Relaxed structures: Pmn21 Cu2CdSiS4(010) on P-3m1 Mg3Nb6O11(10-10)

1 cell of Cu2CdSiS4(010) on 1 of Mg3Nb6O11(10-10), with [001] along [1-210]; the film is strained by −1.8% and −3.1% in the plane and +2.7% along its normal. The learned potential PET-MAD placed the film on the substrate, for up to three pairs of terminations. DFT then relaxed up to 6 Å on each side of the interface, with the rest of the substrate held and the rest of the film rigid, and the same atoms of each slab alone.

The interface (8 Cd, 16 Cu, 15 Mg, 30 Nb, 55 O, 32 S and 8 Si atoms), relaxed in r2SCAN+rVV10:
164
Lattice="6.0312 0 0 0 7.4452 0 0 0 64.8" pbc="T T F"
O 4.824 3.696 6.519
O 3 5.991 7.44
Nb 5.971 2.555 7.506
Mg 3.034 0.416 7.645
O 0.068 6.155 7.595
O 1.443 1.285 8.243
Nb 4.674 4.863 8.171
O 4.641 1.26 8.3
Nb 1.466 4.984 8.359
O 3.043 3.733 9.09
Mg 0.011 0.005 9.16
Nb 1.42 2.619 9.899
Nb 4.659 2.612 9.913
O 4.619 6.17 9.921
O 1.441 6.153 9.986
Nb 6.011 4.863 10.737
O 0.022 1.3 10.752
O 3.03 1.413 10.834
Mg 3.067 6.892 10.905
O 1.503 3.713 11.727
O 4.513 3.724 11.72
Mg 0 0.567 12.61
O 0 6.053 12.61
Nb 3.016 2.581 12.737
O 3.016 6.161 12.72
O 1.603 1.284 13.535
O 4.428 1.284 13.535
Nb 1.618 4.864 13.544
Nb 4.413 4.864 13.544
Mg 3.016 0 14.351
O 0 3.723 14.351
Nb 1.618 2.581 15.158
Nb 4.413 2.581 15.158
O 1.603 6.161 15.166
O 4.428 6.161 15.166
O 3.016 1.284 15.982
Nb 3.016 4.864 15.964
O 0 1.393 16.092
Mg 0 6.878 16.092
O 1.508 3.723 16.962
O 4.523 3.723 16.962
Mg 3.016 0.567 17.833
O 3.016 6.053 17.833
O 0 6.161 17.943
Nb 0 2.581 17.96
O 1.413 1.284 18.758
O 4.619 1.284 18.758
Nb 1.398 4.864 18.767
Nb 4.634 4.864 18.767
Mg 0 0 19.574
O 3.016 3.723 19.574
Nb 1.398 2.581 20.381
Nb 4.634 2.581 20.381
O 1.413 6.161 20.389
O 4.619 6.161 20.389
O 0 1.284 21.205
Nb 0 4.864 21.188
O 3.016 1.393 21.315
Mg 3.016 6.878 21.315
O 1.508 3.723 22.186
O 4.523 3.723 22.186
Mg 0 0.567 23.056
O 0 6.053 23.056
Nb 3.016 2.581 23.183
O 3.016 6.161 23.166
O 1.603 1.284 23.982
O 4.428 1.284 23.982
Nb 1.618 4.864 23.99
Nb 4.413 4.864 23.99
Mg 3.016 0 24.797
O 0 3.723 24.797
Nb 1.618 2.581 25.604
Nb 4.413 2.581 25.604
O 1.603 6.161 25.613
O 4.428 6.161 25.613
O 3.016 1.284 26.428
Nb 3.016 4.864 26.411
O 0 1.393 26.538
Mg 0 6.878 26.538
O 1.518 3.729 27.411
O 4.522 3.725 27.414
Mg 3.053 0.556 28.258
O 3.04 6.027 28.297
Nb 6.026 2.581 28.399
O 0.025 6.147 28.399
O 1.427 1.281 29.16
O 4.637 1.261 29.187
Nb 1.416 4.847 29.248
Nb 4.658 4.841 29.224
O 3.04 3.72 30.014
Mg 0.006 7.441 30.013
Nb 1.451 2.503 30.776
O 1.426 6.155 30.846
Nb 4.681 2.564 30.899
O 4.619 6.136 30.852
O 0.052 1.287 31.572
O 3.021 1.442 31.641
Mg 2.999 6.995 31.577
Nb 5.98 4.87 31.678
O 4.626 3.7 32.535
S 1.563 4.024 33.74
S 1.689 7.322 33.93
Cu 3.723 3.821 34.232
Cu 3.749 0.21 34.662
S 4.826 5.752 34.825
Si 0.916 5.661 34.995
Cd 0.971 1.977 35.083
S 4.503 2.111 35.435
S 1.432 5.585 37.075
Cd 3.945 5.654 37.207
S 1.782 1.9 37.506
Si 3.909 1.95 37.479
Cu 0.89 7.435 38.338
Cu 0.869 3.778 38.37
S 4.673 0.253 38.516
S 4.655 3.633 38.539
S 1.639 3.963 40.519
S 1.636 7.33 40.52
Cu 3.875 0.122 40.66
Cu 3.88 3.721 40.662
S 4.806 5.645 41.43
Si 0.891 5.646 41.588
Cd 0.921 1.925 41.822
S 4.443 1.922 41.944
S 1.429 5.645 43.661
Cd 3.939 5.646 43.785
Si 3.908 1.923 44.017
S 1.791 1.922 44.174
Cu 0.864 0 44.946
Cu 0.863 3.844 44.944
S 4.654 0.241 45.087
S 4.655 3.605 45.086
S 1.639 3.963 47.104
S 1.636 7.33 47.106
Cu 3.875 0.122 47.246
Cu 3.88 3.721 47.247
S 4.806 5.645 48.016
Si 0.891 5.646 48.174
Cd 0.921 1.925 48.407
S 4.443 1.922 48.529
S 1.429 5.645 50.247
Cd 3.939 5.646 50.37
Si 3.908 1.923 50.603
S 1.791 1.922 50.759
Cu 0.864 0 51.531
Cu 0.863 3.844 51.53
S 4.654 0.241 51.673
S 4.655 3.605 51.672
S 1.66 3.932 53.66
S 1.659 7.365 53.663
Cu 3.904 0.157 53.853
Cu 3.906 3.692 53.85
S 4.823 5.646 54.553
Si 0.911 5.647 54.665
Cd 0.956 1.925 55.068
S 4.452 1.927 55.167
S 1.542 5.643 56.708
Cd 4.106 5.653 56.972
Si 3.935 1.926 57.279
Cu 0.617 0.036 57.496
S 1.801 1.922 57.502
Cu 0.618 3.804 57.503
S 4.633 0.241 58.358
S 4.629 3.615 58.354

The strained slab of Pmn21 Cu2CdSiS4(010) alone (8 Cd, 16 Cu, 32 S and 8 Si atoms), relaxed in r2SCAN+rVV10:
64
Lattice="6.0312 0 0 0 7.4452 0 0 0 38.4" pbc="T T F"
S 1.772 3.85 6.945
S 1.769 7.239 6.947
Cu 3.811 3.684 7.765
S 4.982 5.542 7.814
Cu 3.81 7.399 7.764
Si 1.091 5.543 8.028
Cd 1.191 1.823 8.309
S 4.684 1.819 8.557
S 1.586 5.544 10.138
Cd 4.114 5.543 10.239
Si 4.075 1.82 10.613
S 1.957 1.82 10.712
Cu 1.039 3.756 11.448
Cu 1.038 7.331 11.45
S 4.825 0.109 11.624
S 4.826 3.531 11.624
S 1.795 3.86 13.622
S 1.792 7.226 13.624
Cu 4.031 0.019 13.764
Cu 4.037 3.618 13.765
S 4.962 5.542 14.534
Si 1.048 5.542 14.692
Cd 1.078 1.822 14.925
S 4.6 1.818 15.047
S 1.586 5.542 16.765
Cd 4.096 5.543 16.888
Si 4.064 1.82 17.121
S 1.948 1.819 17.277
Cu 1.019 3.741 18.048
Cu 1.02 7.342 18.049
S 4.81 0.138 18.191
S 4.811 3.502 18.19
S 1.795 3.86 20.208
S 1.792 7.226 20.209
Cu 4.031 0.019 20.349
Cu 4.037 3.618 20.351
S 4.962 5.542 21.119
Si 1.048 5.542 21.277
Cd 1.078 1.822 21.511
S 4.6 1.818 21.633
S 1.586 5.542 23.351
Cd 4.096 5.543 23.474
Si 4.064 1.82 23.706
S 1.948 1.819 23.863
Cu 1.019 3.741 24.634
Cu 1.02 7.342 24.635
S 4.81 0.138 24.776
S 4.811 3.502 24.776
S 1.817 3.829 26.764
S 1.816 7.262 26.767
Cu 4.061 0.054 26.957
Cu 4.062 3.589 26.954
S 4.979 5.543 27.656
Si 1.068 5.544 27.769
Cd 1.113 1.822 28.171
S 4.608 1.824 28.27
S 1.699 5.54 29.811
Cd 4.263 5.55 30.076
Si 4.092 1.823 30.383
S 1.958 1.819 30.605
Cu 0.775 3.701 30.606
Cu 0.773 7.378 30.599
S 4.789 0.138 31.462
S 4.785 3.512 31.457
